Crystal record: YScS3 (Cmcm)

YScS3 was built from YLuS3 (Cmcm; itself a constructed crystal) by replacing Lu by Sc.

The geometry is from r2SCAN (VASP, 500 eV cutoff) under symmetry constraints. Single-point runs followed with the hybrid HSE06 (VASP). Values from PBEsol (VASP) and the machine-learned potential PET-OMat-S follow a separate relaxation.

Computing times, on virtual CPUs of a shared Intel Xeon server
Method | k-points | One run
r2SCAN (VASP) | 7×7×3 | not given
PBEsol (VASP) | 7×7×3 | not given
SCAN (GPAW) | 7×7×3 | 18 min on 4 CPUs
HSE06 (VASP) | 4×4×2 | not given
PET-OMat-S | n/a | under 1 s on 1 CPU
One run is the wall time to compute the 10-atom cell from scratch, at fixed geometry with those k-points, plus any analysis of its bands, orbitals and charges, which differs between methods.

The formation energy's elemental references include the S8 molecule. Optical values are for the mean permittivity over polarisations, from direct transitions, broadened by 0.1 eV or more, and lack excitons, local fields and phonons. They have a k-mesh of their own (10×10×4), which can leave them a few per cent off. For HSE06 they come from the transitions of r2SCAN, all moved by the difference between the direct gaps, which can jump by a few tenths of an eV where that gap changes its k-point or its bands. The onset of absorption is not the band gap. In tests on known crystals, it was typically 23% too low in PBEsol and 8% too low in r2SCAN, but 9% too high with the hybrid HSE06. In tests on transparent crystals, the index at 589 nm was typically 11% too high in PBEsol and 6% too high in r2SCAN, and 3 or 4% off with the hybrid HSE06.

data_YScS3
_symmetry_space_group_name_H-M 'Cmcm'
_symmetry_Int_Tables_number 63
_cell_length_a 3.721
_cell_length_b 12.115
_cell_length_c 9.196
_cell_angle_alpha 90
_cell_angle_beta 90
_cell_angle_gamma 90
loop_
_atom_site_label
_atom_site_fract_x
_atom_site_fract_y
_atom_site_fract_z
S1 0 0.0862 0.25
S2 0 0.3585 0.0637
Y1 0 0.7472 0.25
Sc1 0 0 0

Y has 8 S at 2.70 to 3.16 Å; Sc has 6 S at 2.52 to 2.60 Å.

Property | Method and value
Band gap (eV) | r2SCAN gives 0.79, HSE06 gives 1.31, PBEsol gives 0.28
Formation energy (eV/atom) | r2SCAN gives −2.317, PBEsol gives −2.075, PET-OMat-S gives −2.008
Volume per atom (Å³) | r2SCAN gives 20.73, PBEsol gives 19.95, PET-OMat-S gives 20.76
Onset of strong absorption (10 per μm), in eV | r2SCAN gives 2.76, HSE06 gives 3.27, PBEsol gives 2.31
Reflectance at 589 nm (%) | r2SCAN gives 26.9, HSE06 gives 24.1, PBEsol gives 31.3
Refractive index at 589 nm | r2SCAN gives 3.15, HSE06 gives 2.93, PBEsol gives 3.51

In r2SCAN the gap is indirect; the valence edge is mainly S p; the conduction edge is mainly Sc d and Y d.

At 0 K, PET-OMat-S finds no imaginary vibration in a supercell of 40 atoms.